Relaxed crystal structures

IrSbS (Pca21), relaxed in HSE06:
{"group": "Pca2_1", "cell": {"a": 6.04, "b": 6.031, "c": 6.044}, "sites": [["Ir", "4a", 0.011, 0.2333, 0], ["Sb", "4a", 0.1197, 0.6346, 0.1162], ["S", "4a", 0.1172, 0.1274, 0.379]]}

OsSbS (P21/c), relaxed in HSE06:
{"group": "P2_1/c", "cell": {"a": 6.195, "b": 6.135, "c": 6.208, "beta": 111.37}, "sites": [["Os", "4e", 0.204, 0.0137, 0.197], ["Sb", "4e", 0.35, 0.6291, 0.1274], ["S", "4e", 0.1471, 0.1308, 0.8186]]}

TlAgS (Pnma), relaxed in HSE06:
{"group": "Pnma", "cell": {"a": 9.737, "b": 4.376, "c": 7.109}, "sites": [["Tl", "4c", -0.0008, 0.25, 0.2375], ["Ag", "4c", 0.2408, 0.25, 0.5677], ["S", "4c", 0.314, 0.25, 0.9072]]}

PtGeS (Pca21), relaxed in HSE06:
{"group": "Pca2_1", "cell": {"a": 5.869, "b": 5.909, "c": 5.842}, "sites": [["Pt", "4a", 0.0013, 0.2521, 0], ["Ge", "4a", 0.1141, 0.1311, 0.3863], ["S", "4a", 0.1134, 0.6372, 0.1118]]}

RuSbS (P21/c), relaxed in HSE06:
{"group": "P2_1/c", "cell": {"a": 6.164, "b": 6.125, "c": 6.181, "beta": 111.59}, "sites": [["Ru", "4e", 0.2034, 0.013, 0.1966], ["Sb", "4e", 0.3496, 0.6286, 0.1288], ["S", "4e", 0.1478, 0.1305, 0.8196]]}

RhSbS (P213), relaxed in HSE06:
{"group": "P2_13", "cell": {"a": 6.028}, "sites": [["Rh", "4a", 0.2621, 0.2621, 0.2621], ["Sb", "4a", 0.6295, 0.6295, 0.6295], ["S", "4a", 0.8669, 0.8669, 0.8669]]}

BiRhS (P213), relaxed in HSE06:
{"group": "P2_13", "cell": {"a": 6.14}, "sites": [["Bi", "4a", 0.3725, 0.3725, 0.3725], ["Rh", "4a", 0.0206, 0.0206, 0.0206], ["S", "4a", 0.6179, 0.6179, 0.6179]]}
